Relaxed structures from a DFT study of these cases:
- an O vacancy with added F near the interface of amorphous Al2O3 on amorphous In3GaZn2O8
- an O vacancy near the interface of amorphous Al2O3 on amorphous In3GaZn2O8

They can include metastable forms and reference structures, such as a clean host or a free molecule. Learned potentials proposed many of the starting structures, and made any amorphous part.

A periodic cell (Al52FGa10In30O157Zn20, net moment 1 μB), relaxed in r2SCAN:
270
Lattice="11 0 0 0 11 0 0 0 26.1985" pbc="T T T"
O 7.545 9.484 0.23
O 0.337 10.082 0.203
In 8.245 3.513 0.422
In 2.572 3.782 0.617
O 5.563 7.181 0.633
Zn 6.92 0.228 0.817
Zn 3.588 0.358 0.763
O 9.238 5.19 0.997
Ga 5.747 5.29 1.042
O 5.992 3.205 1.137
In 3.484 7.483 1.104
O 1.326 7.753 1.149
In 9.395 9.118 1.076
O 3.87 5.245 1.412
In 0.1 6.053 1.39
Zn 0.055 2.485 1.603
O 3.278 9.694 1.729
O 9.198 2.26 1.761
O 3.295 2.06 1.891
Zn 1.346 9.714 1.958
O 1.064 4.035 2.232
O 5.835 0.109 2.44
O 9.438 7.512 2.422
O 0.862 0.845 2.528
O 8.841 10.522 2.575
Zn 8.481 5.729 2.707
In 5.341 2.128 2.76
O 6.545 5.633 2.764
O 3.942 7.301 3.175
Ga 10.342 0.135 3.432
Zn 4.127 5.205 3.415
Ga 2.339 1.581 3.452
Zn 8.899 2.701 3.613
O 0.589 6.562 3.599
O 0.255 9.482 3.638
In 4.294 9.496 3.569
O 7.166 1.967 3.934
O 9.482 4.497 3.998
Ga 10.21 7.778 4.117
O 4.712 3.527 4.162
O 6.152 8.936 4.235
In 7.269 10.722 4.185
O 3.478 0.374 4.282
In 0.692 4.496 4.273
Zn 2.324 7.172 4.305
In 6.413 6.889 4.556
O 10.014 1.408 4.673
O 2.691 5.334 4.827
O 1.761 2.642 4.85
O 8.54 7.093 5.02
O 2.931 8.767 5.266
Zn 1.17 9.539 5.417
In 6.231 2.827 5.588
O 8.735 10.067 5.66
O 6.946 4.862 5.755
O 10.832 8.117 5.902
O 6.247 0.509 5.959
In 9.038 5.118 5.997
Zn 4.237 0.508 6.054
In 3.103 3.975 6.263
O 0.169 4.923 6.263
O 5.189 6.867 6.268
Zn 1.106 1.754 6.475
In 9.496 0.724 6.625
O 4.443 2.4 6.603
F 8.046 2.727 6.771
In 8.848 8.347 6.908
O 0.758 10.761 6.873
Zn 0.439 6.612 7.076
In 3.935 8.236 7.133
Zn 5.904 5.427 7.337
O 10.5 2.313 7.394
O 4.258 10.302 7.614
O 9.392 6.405 7.694
O 2.098 2.84 7.764
O 1.794 7.81 7.868
O 7.124 8.731 8.024
In 6.439 10.762 7.958
O 4.176 4.721 8.093
Ga 0.88 9.484 8.231
O 8.395 0.555 8.421
In 3.995 2.532 8.704
O 10.14 9.111 8.81
O 5.958 1.698 8.877
In 7.802 2.71 8.944
O 6.861 4.734 8.918
In 0.361 3.018 9.134
Zn 8.632 5.565 9.278
O 4.374 8.031 9.259
O 9.428 3.82 9.777
Zn 2.287 7.501 9.822
O 1.799 9.658 9.825
In 3.942 10.102 9.86
O 3.263 1.076 10.016
In 6.56 8.192 9.98
In 4.827 5.181 10.074
O 6.067 10.259 10.198
In 9.219 0.024 10.268
O 10.848 1.264 10.261
O 1.828 3.716 10.416
O 8.5 7.17 10.43
Ga 10.158 8.009 10.358
O 0.544 6.878 10.625
Zn 1.49 0.424 10.671
O 4.642 3.218 10.715
Zn 5.921 1.53 10.902
O 7.933 1.631 10.937
O 3.202 6.29 11.062
O 6.02 6.468 11.172
Ga 3.011 2.724 11.572
O 9.865 9.467 11.552
In 9.196 2.943 11.924
In 1.43 5.284 11.866
O 3.716 9.515 12.001
Zn 7.866 6.365 12.16
O 2.081 1.279 12.319
In 4.482 7.46 12.299
O 10.829 3.99 12.467
O 7.947 4.522 12.648
O 6.252 8.576 12.645
O 5.267 1.22 12.694
Zn 5.486 10.336 12.798
O 2.909 4.056 12.854
O 10.008 1.361 13.287
Ga 9.917 8.925 13.328
O 8.689 7.531 13.527
Ga 0.827 1.423 13.611
In 2.445 9.451 13.641
O 0.621 8.349 13.743
O 3.4 7.521 14.009
O 0.924 5.637 14.057
Ga 5.879 2.029 14.2
Al 10.957 4.206 14.196
O 5.668 3.874 14.27
Al 7.5 4.192 14.319
Zn 3.832 4.465 14.383
O 7.698 2.388 14.455
In 7.118 8.502 14.573
O 1.298 10.928 14.577
O 6.332 10.445 14.668
O 0.922 2.851 14.756
O 9.395 9.901 14.832
Al 0.749 7.074 14.969
O 9.449 4.461 15.108
In 9.145 1.056 15.218
O 7.269 5.679 15.379
O 3.066 9.384 15.716
O 5.24 1.564 15.932
O 4.035 5.762 15.901
O 10.206 7.242 15.876
Al 3.635 7.635 15.853
O 5.611 7.675 15.933
Al 8.954 5.976 15.979
O 1.92 6.897 16.24
Al 6.135 0.055 16.289
O 2.998 3.521 16.288
Al 9.756 8.947 16.325
Al 1.816 10.515 16.266
Al 5.749 5.848 16.4
Al 1.225 2.633 16.523
O 8.07 8.437 16.625
O 10.382 2.047 16.705
Al 2.365 5.193 16.689
O 7.82 0.382 16.789
O 2.061 1.13 16.876
O 0.279 9.717 16.938
Al 4.528 2.862 16.956
O 0.635 4.324 17.021
O 5.714 4.179 17.234
Al 9.764 3.597 17.352
O 5.487 9.843 17.392
Al 6.522 8.273 17.488
O 8.874 5.182 17.566
O 8.024 2.892 17.798
O 3.852 7.753 17.863
O 6.591 6.415 17.97
Al 7.246 4.458 18.118
O 2.581 10.255 18.223
Al 7.901 1.238 18.333
Al 4.077 9.407 18.346
O 2.534 5.308 18.444
O 4.19 2.032 18.455
Al 2.528 1.134 18.711
Al 0.822 9.63 18.674
O 1.416 2.588 18.776
Al 2.69 6.971 18.939
Al 1.085 4.387 19.071
O 6.453 0.627 19.162
O 10.184 3.511 19.161
O 1.31 8.012 19.163
O 6.806 8.567 19.244
O 10.132 9.114 19.271
O 9.307 0.902 19.359
O 0.024 5.775 19.443
O 0.774 0.228 19.544
Al 10.865 1.87 19.512
Al 7.188 6.836 19.691
O 7.472 4.756 19.871
Al 9.411 5.058 19.929
Al 10.64 7.458 19.906
Al 5.054 1.571 19.969
O 8.899 6.831 20.027
O 4.51 9.388 20.138
Al 6.356 10.023 20.284
Al 9.452 10.375 20.26
O 3.32 0.91 20.409
O 3.407 6.808 20.542
O 1.819 4.33 20.886
O 5.907 6.424 20.869
O 5.887 2.861 20.966
O 7.945 10.241 21.071
O 0.418 1.928 21.255
Al 6.111 4.666 21.311
Al 4.8 7.797 21.292
Al 0.933 0.216 21.448
O 5.54 0.393 21.382
O 2.05 9.843 21.539
Al 3.767 10.508 21.482
O 9.804 4.663 21.619
Al 2.916 5.52 21.631
O 0.117 7.457 21.622
O 10.389 10.431 21.731
O 6.141 8.814 21.97
Al 1.348 3.116 22.076
O 4.338 4.605 22.199
Al 6.484 1.7 22.297
Al 1.67 8.175 22.384
Al 0.079 5.777 22.512
O 3.596 8.291 22.581
O 8.147 2.3 22.679
Al 7.528 9.597 22.658
O 7.154 4.87 22.821
O 1.857 6.323 22.792
O 2.74 2.436 22.997
Al 8.786 4.097 22.957
O 0.606 4.063 23.315
O 3.951 10.931 23.296
O 0.988 0.44 23.423
Al 10.426 10.024 23.428
Al 4.122 3.423 23.502
O 8.953 8.922 23.474
O 6.998 0.102 23.564
O 5.566 2.406 23.681
O 9.802 5.904 23.773
Al 2.62 0.882 23.872
O 0.716 8.825 23.858
O 4.97 6.443 24.095
Al 6.522 5.771 24.23
Al 4.107 7.913 24.208
Al 8.521 1.524 24.26
Al 5.382 10.81 24.348
Al 9.219 7.396 24.417
O 9.807 0.339 24.568
O 9.305 3.372 24.591
O 7.521 7.128 24.833
O 5.348 9.106 24.816
Al 0.033 3.879 24.948
O 3.995 3.411 25.286
O 2.785 8.058 25.345
Al 0.502 0.629 25.364
O 2.32 0.649 25.551
Al 5.671 2.598 25.581
O 6.578 4.618 25.572
Al 0.993 8.426 25.619
O 7.444 1.789 25.66
O 5.165 0.776 25.828
O 0.417 2.357 25.846
O 10.236 7.776 25.805
Al 6.517 8.221 25.819
O 1.002 4.98 25.935

A periodic cell (Al52FGa10In30O157Zn20, charge +1), relaxed in r2SCAN:
270
Lattice="11 0 0 0 11 0 0 0 26.1985" pbc="T T T"
O 7.603 9.434 0.227
O 0.353 10.071 0.22
In 8.284 3.559 0.501
In 2.594 3.764 0.605
O 5.572 7.185 0.645
Zn 6.969 0.185 0.68
Zn 3.605 0.34 0.677
Ga 5.756 5.311 1.014
O 6.03 3.222 1.085
In 9.443 9.099 1.098
In 3.481 7.477 1.156
O 1.32 7.708 1.179
O 9.152 5.226 1.326
O 3.883 5.222 1.444
In 0.101 5.993 1.423
Zn 0.119 2.496 1.637
O 3.317 9.702 1.682
O 3.298 2.015 1.755
O 9.254 2.334 1.864
Zn 1.43 9.932 1.918
O 1.074 4.071 2.297
O 5.897 10.95 2.339
In 5.463 1.948 2.533
O 9.487 7.559 2.549
O 0.962 0.938 2.559
O 8.943 10.531 2.571
O 6.402 5.506 2.802
Zn 8.405 5.844 3.052
O 4.077 7.423 3.202
Ga 10.432 0.223 3.391
Zn 4.259 4.736 3.352
Ga 2.559 1.779 3.524
O 0.761 6.524 3.64
O 0.422 9.582 3.618
In 4.259 9.565 3.57
Zn 8.893 2.718 3.723
O 7.154 1.889 3.867
O 4.376 2.89 3.97
Ga 10.565 7.905 3.969
In 7.274 10.684 4.119
O 6.072 8.993 4.339
O 3.243 0.254 4.368
In 0.67 4.511 4.373
O 9.474 4.466 4.374
Zn 2.555 7.01 4.373
In 5.959 6.902 4.458
O 10.055 1.394 4.715
O 3.036 5.199 4.734
O 1.673 2.673 4.909
O 8.046 6.837 5.006
O 2.876 8.686 5.322
In 5.989 2.591 5.498
O 6.394 4.63 5.531
Zn 1.226 9.629 5.453
O 8.645 10.069 5.611
O 10.698 8.15 5.787
O 6.077 0.453 5.921
Zn 4.06 0.479 6.102
In 8.424 5 6.138
O 0.902 4.98 6.441
O 5.066 6.88 6.366
Zn 0.935 1.852 6.504
F 7.955 2.544 6.479
In 2.827 4.087 6.478
In 9.482 0.671 6.601
O 4.218 2.415 6.604
In 8.62 8.211 6.581
O 0.647 10.801 6.897
Zn 0.369 6.691 6.991
In 3.82 8.263 7.187
Zn 5.708 5.3 7.261
O 10.287 2.412 7.488
O 9.449 6.385 7.491
O 4.191 10.32 7.677
O 2.009 2.662 7.926
O 1.651 7.939 7.898
O 7.069 8.692 7.885
In 6.408 10.748 7.928
O 7.393 4.654 8.128
O 4.108 4.688 8.193
Ga 0.77 9.585 8.308
O 8.381 0.503 8.369
In 4.025 2.45 8.702
In 8.024 2.657 8.735
O 6.044 1.761 8.837
O 10.062 9.232 8.936
In 0.366 3.062 9.207
Zn 8.812 5.584 9.181
O 4.263 7.995 9.259
In 6.448 8.055 9.778
O 9.465 3.865 9.851
Zn 2.027 7.651 9.879
O 1.769 9.713 9.88
In 3.955 10.077 9.905
O 3.352 1.057 10.084
O 6.093 10.134 10.116
In 9.246 0.02 10.238
O 10.892 1.25 10.221
In 4.233 5.245 10.189
O 8.372 7.122 10.34
O 1.886 3.897 10.428
Ga 9.99 8.051 10.394
O 0.33 6.861 10.615
Zn 1.552 0.499 10.694
O 4.623 3.27 10.698
O 7.994 1.661 10.847
Zn 5.99 1.679 10.856
O 5.827 6.369 10.992
O 2.94 6.546 11.181
Ga 3.015 2.825 11.612
O 9.737 9.473 11.606
In 1.294 5.371 11.941
In 9.14 2.975 11.954
O 3.794 9.537 12.038
Zn 7.76 6.433 12.136
O 2.09 1.401 12.329
In 4.503 7.466 12.318
O 10.827 3.945 12.508
O 5.411 1.193 12.625
O 6.323 8.438 12.635
O 7.925 4.592 12.652
Zn 5.615 10.29 12.735
O 2.986 4.246 12.799
O 10.016 1.358 13.282
Ga 9.923 8.923 13.363
O 8.724 7.5 13.536
Ga 0.826 1.44 13.623
O 0.643 8.351 13.735
In 2.484 9.439 13.656
O 3.429 7.518 14.026
O 0.863 5.653 14.073
Ga 5.911 2.03 14.158
Al 10.941 4.194 14.242
O 5.67 3.868 14.264
Al 7.494 4.221 14.321
O 7.731 2.41 14.395
Zn 3.845 4.489 14.409
O 1.34 10.937 14.549
In 7.144 8.449 14.595
O 6.351 10.393 14.633
O 0.957 2.865 14.763
O 9.415 9.905 14.859
Al 0.747 7.095 14.991
O 9.436 4.455 15.145
In 9.154 1.063 15.211
O 7.271 5.704 15.383
O 3.086 9.39 15.72
O 5.261 1.554 15.882
O 4.051 5.774 15.926
O 10.215 7.258 15.899
Al 3.653 7.641 15.873
O 5.623 7.681 15.949
Al 8.956 5.995 15.999
Al 6.142 0.036 16.247
O 1.935 6.901 16.238
O 3.027 3.532 16.274
Al 1.839 10.526 16.256
Al 5.76 5.858 16.425
Al 9.767 8.961 16.36
Al 1.247 2.642 16.537
O 8.082 8.432 16.64
O 10.399 2.056 16.693
Al 2.381 5.2 16.7
O 7.819 0.392 16.759
O 2.093 1.139 16.855
Al 4.56 2.856 16.927
O 0.307 9.729 16.927
O 0.653 4.34 17.002
O 5.74 4.177 17.223
Al 9.772 3.608 17.338
O 5.502 9.851 17.384
Al 6.531 8.28 17.502
O 8.883 5.195 17.581
O 8.041 2.896 17.787
O 3.865 7.763 17.869
O 6.598 6.42 17.985
Al 7.26 4.458 18.127
O 2.603 10.268 18.215
Al 7.911 1.239 18.313
Al 4.096 9.418 18.349
O 4.223 2.032 18.429
O 2.547 5.317 18.451
Al 2.559 1.145 18.692
O 1.434 2.594 18.741
Al 0.846 9.637 18.662
Al 2.706 6.98 18.949
O 10.206 3.519 19.147
Al 1.096 4.395 19.073
O 6.475 0.63 19.154
O 1.327 8.024 19.163
O 10.142 9.116 19.236
O 9.323 0.9 19.333
O 6.82 8.578 19.25
O 0.038 5.787 19.437
O 0.789 0.232 19.528
Al 10.879 1.872 19.488
Al 7.204 6.846 19.701
O 7.49 4.766 19.875
Al 9.427 5.069 19.923
Al 10.656 7.469 19.902
Al 5.085 1.586 19.956
O 8.916 6.843 20.033
O 4.527 9.399 20.141
Al 9.463 10.373 20.238
Al 6.373 10.037 20.285
O 3.344 0.931 20.389
O 3.42 6.82 20.55
O 1.831 4.333 20.88
O 5.924 6.436 20.88
O 5.921 2.871 20.957
O 7.964 10.25 21.065
O 0.433 1.929 21.23
Al 6.135 4.675 21.308
Al 4.813 7.806 21.309
Al 0.942 0.213 21.423
O 5.565 0.412 21.374
O 2.077 9.853 21.537
Al 3.788 10.533 21.457
O 9.83 4.672 21.61
Al 2.929 5.524 21.629
O 0.139 7.471 21.62
O 10.407 10.414 21.707
O 6.151 8.831 21.982
Al 1.356 3.115 22.06
O 4.355 4.611 22.19
Al 6.53 1.713 22.29
Al 1.691 8.178 22.393
Al 0.091 5.787 22.502
O 3.603 8.275 22.605
O 8.188 2.328 22.702
Al 7.551 9.607 22.654
O 7.176 4.882 22.817
O 1.862 6.312 22.796
O 2.752 2.436 22.984
Al 8.823 4.147 22.978
O 0.608 4.045 23.312
O 3.968 10.935 23.269
O 0.982 0.441 23.389
Al 10.451 10.027 23.411
Al 4.138 3.422 23.483
O 8.975 8.931 23.471
O 7.016 0.11 23.558
O 5.601 2.428 23.663
Al 2.619 0.867 23.826
O 9.793 5.91 23.752
O 0.73 8.822 23.88
O 4.984 6.441 24.12
Al 6.541 5.779 24.219
Al 4.112 7.905 24.234
Al 8.574 1.564 24.278
Al 5.396 10.804 24.312
Al 9.231 7.409 24.411
O 9.828 0.338 24.569
O 9.325 3.403 24.638
O 7.535 7.133 24.823
O 5.354 9.113 24.831
Al 0.071 3.82 24.943
O 4.027 3.431 25.265
Al 0.515 0.605 25.355
O 2.796 8.032 25.38
O 2.325 0.597 25.496
Al 5.719 2.628 25.536
O 6.629 4.637 25.569
Al 1.007 8.394 25.649
O 7.503 1.807 25.686
O 5.21 0.79 25.791
O 10.239 7.746 25.826
Al 6.527 8.211 25.815
O 0.439 2.321 25.863
O 0.98 4.933 25.96

A periodic cell (Al52FGa10In30O157Zn20, charge +1), relaxed in r2SCAN:
270
Lattice="11 0 0 0 11 0 0 0 26.1985" pbc="T T T"
O 7.541 9.465 0.249
O 0.369 10.141 0.209
In 8.312 3.501 0.333
In 2.554 3.786 0.585
O 5.593 7.138 0.627
Zn 6.88 0.196 0.837
Zn 3.566 0.385 0.764
Ga 5.754 5.25 1.047
O 9.274 5.189 0.982
O 5.989 3.2 1.144
In 3.514 7.479 1.103
In 9.401 9.161 1.103
O 1.364 7.793 1.178
O 3.873 5.234 1.417
In 0.118 6.098 1.391
Zn 0.049 2.533 1.566
O 9.194 2.276 1.75
O 3.292 9.716 1.729
O 3.303 2.079 1.903
Zn 1.357 9.753 1.957
O 1.073 4.05 2.242
O 9.426 7.528 2.435
O 5.825 0.112 2.478
O 0.857 0.885 2.525
O 8.835 10.55 2.593
Zn 8.485 5.726 2.67
In 5.339 2.143 2.769
O 6.554 5.626 2.776
O 3.97 7.31 3.178
Ga 10.346 0.176 3.425
Ga 2.334 1.607 3.449
Zn 4.101 5.195 3.404
Zn 8.886 2.726 3.588
O 0.59 6.586 3.604
O 0.249 9.514 3.634
In 4.304 9.523 3.56
O 7.163 1.981 3.94
O 9.478 4.515 3.993
Ga 10.203 7.798 4.116
O 4.701 3.535 4.186
In 7.273 10.735 4.198
O 3.455 0.384 4.293
In 0.686 4.512 4.267
Zn 2.332 7.187 4.28
O 6.148 8.952 4.258
In 6.405 6.9 4.533
O 9.999 1.434 4.675
O 2.688 5.351 4.833
O 1.761 2.659 4.856
O 8.524 7.117 5.031
O 2.933 8.775 5.256
Zn 1.173 9.553 5.401
In 6.237 2.832 5.595
O 8.731 10.085 5.676
O 6.95 4.862 5.758
O 10.825 8.138 5.897
Zn 4.238 0.514 6.05
O 6.249 0.521 5.964
In 9.034 5.147 5.982
In 3.117 3.965 6.236
O 0.157 4.94 6.255
O 5.195 6.872 6.256
Zn 1.104 1.765 6.473
In 9.492 0.746 6.623
O 4.452 2.399 6.612
F 8.042 2.727 6.784
In 8.845 8.358 6.907
O 0.771 10.771 6.863
Zn 0.439 6.627 7.058
In 3.94 8.242 7.111
Zn 5.902 5.432 7.329
O 10.503 2.325 7.392
O 4.263 10.301 7.6
O 9.388 6.416 7.69
O 2.101 2.854 7.753
O 1.796 7.822 7.846
O 7.122 8.737 8.02
In 6.441 10.769 7.956
O 4.176 4.731 8.081
Ga 0.882 9.495 8.216
O 8.396 0.557 8.422
In 3.988 2.542 8.704
O 10.143 9.12 8.793
O 5.957 1.705 8.879
O 6.857 4.742 8.911
In 7.795 2.717 8.95
In 0.363 3.023 9.133
O 4.374 8.031 9.232
Zn 8.632 5.567 9.271
O 9.423 3.819 9.763
Zn 2.28 7.514 9.804
O 1.803 9.657 9.81
In 3.946 10.096 9.848
O 3.278 1.066 10.001
In 6.554 8.195 9.97
In 4.816 5.187 10.064
O 10.874 1.249 10.227
O 6.067 10.255 10.179
In 9.233 0.04 10.261
Ga 10.15 8.019 10.34
O 1.84 3.729 10.397
O 8.492 7.182 10.41
O 0.534 6.884 10.594
Zn 1.514 0.426 10.668
O 4.636 3.227 10.708
Zn 5.913 1.526 10.896
O 7.934 1.628 10.93
O 3.195 6.306 11.041
O 6.008 6.481 11.145
O 9.851 9.477 11.53
Ga 3.009 2.748 11.578
In 1.425 5.3 11.845
In 9.172 2.947 11.936
O 3.71 9.518 11.989
Zn 7.862 6.382 12.146
O 2.082 1.299 12.31
In 4.475 7.462 12.295
O 10.836 3.975 12.419
O 7.906 4.53 12.592
O 6.243 8.575 12.634
O 5.266 1.221 12.684
O 2.909 4.087 12.845
Zn 5.477 10.336 12.81
O 10.004 1.359 13.271
Ga 9.912 8.945 13.316
O 8.683 7.553 13.498
Ga 0.822 1.429 13.603
In 2.445 9.454 13.641
O 0.616 8.362 13.721
O 0.902 5.654 14.008
O 3.399 7.52 14.003
Al 10.948 4.216 14.148
Ga 5.875 2.047 14.186
O 5.665 3.888 14.252
Al 7.505 4.214 14.285
O 7.698 2.4 14.414
Zn 3.832 4.486 14.381
In 7.109 8.491 14.571
O 1.301 10.939 14.57
O 0.906 2.867 14.739
O 6.325 10.436 14.661
O 9.398 9.915 14.823
Al 0.739 7.078 14.944
O 9.416 4.498 14.985
In 9.129 1.068 15.209
O 7.258 5.703 15.348
O 3.051 9.381 15.711
O 10.193 7.244 15.848
O 5.235 1.568 15.912
O 4.034 5.764 15.908
Al 8.956 5.958 15.937
Al 3.628 7.633 15.855
O 5.605 7.68 15.936
O 1.907 6.883 16.217
Al 6.124 0.056 16.279
O 2.987 3.521 16.281
Al 9.751 8.948 16.312
Al 1.805 10.515 16.267
Al 5.754 5.85 16.396
Al 1.206 2.638 16.504
O 8.063 8.461 16.617
O 10.363 2.06 16.694
Al 2.357 5.191 16.693
O 7.805 0.396 16.783
O 2.032 1.135 16.878
Al 4.525 2.864 16.945
O 0.269 9.712 16.941
O 0.621 4.314 17.044
O 5.723 4.176 17.223
Al 9.761 3.574 17.424
O 5.481 9.849 17.393
O 8.87 5.151 17.511
Al 6.523 8.279 17.487
O 8.023 2.877 17.842
O 3.842 7.758 17.857
O 6.604 6.412 17.967
Al 7.253 4.454 18.116
O 2.574 10.253 18.217
Al 7.898 1.217 18.346
O 4.186 2.02 18.438
O 2.529 5.31 18.445
Al 4.076 9.41 18.351
Al 2.518 1.129 18.709
Al 0.817 9.62 18.679
O 1.406 2.578 18.804
Al 2.697 6.97 18.943
Al 1.097 4.379 19.092
O 6.455 0.603 19.184
O 10.169 3.5 19.22
O 1.31 8 19.167
O 6.815 8.564 19.244
O 10.137 9.1 19.293
O 9.309 0.885 19.372
Al 10.867 1.857 19.546
O 0.021 5.751 19.493
O 0.774 0.215 19.565
Al 7.2 6.833 19.686
Al 5.044 1.548 19.948
O 7.486 4.75 19.875
Al 10.651 7.447 19.931
Al 9.413 5.051 20.011
O 8.905 6.824 20.055
O 4.518 9.38 20.144
Al 6.367 10.006 20.303
Al 9.46 10.361 20.281
O 3.336 0.886 20.4
O 3.429 6.8 20.534
O 5.879 2.856 20.935
O 1.846 4.316 20.882
O 5.92 6.416 20.865
O 7.955 10.222 21.097
O 0.42 1.92 21.283
Al 6.103 4.665 21.297
Al 4.811 7.787 21.289
O 5.542 0.378 21.409
Al 0.933 0.206 21.466
Al 3.77 10.488 21.499
Al 2.941 5.51 21.62
O 0.139 7.442 21.645
O 2.055 9.839 21.561
O 9.764 4.681 21.72
O 10.395 10.419 21.755
O 6.157 8.79 21.97
Al 1.383 3.104 22.079
O 4.357 4.59 22.193
Al 6.431 1.716 22.255
Al 1.693 8.167 22.401
Al 0.141 5.774 22.558
O 3.624 8.299 22.582
O 8.122 2.17 22.681
Al 7.561 9.523 22.667
O 7.153 4.801 22.809
O 1.92 6.332 22.79
Al 8.714 3.9 22.908
O 2.775 2.406 22.975
O 0.687 4.078 23.307
O 3.95 10.909 23.326
O 0.987 0.434 23.451
Al 4.132 3.413 23.502
O 8.995 8.879 23.488
Al 10.463 10.006 23.452
O 7.03 0.005 23.637
O 5.574 2.38 23.679
Al 2.624 0.882 23.887
O 0.749 8.815 23.882
O 10.109 5.959 23.981
O 5.019 6.427 24.079
Al 8.359 1.255 24.234
Al 6.562 5.732 24.224
Al 4.127 7.88 24.205
Al 5.376 10.763 24.376
Al 9.3 7.388 24.478
O 9.795 0.302 24.583
O 9.28 3.492 24.556
O 7.583 7.079 24.832
O 5.371 9.061 24.826
Al 10.975 4.093 24.901
O 4.01 3.409 25.282
Al 0.478 0.718 25.361
O 2.817 8.055 25.355
O 2.305 0.762 25.573
Al 5.679 2.595 25.591
O 6.588 4.579 25.567
Al 1.026 8.461 25.646
O 7.438 1.759 25.663
O 5.165 0.756 25.841
O 0.363 2.468 25.809
Al 6.553 8.175 25.813
O 10.257 7.841 25.884
O 1.05 5.053 25.955
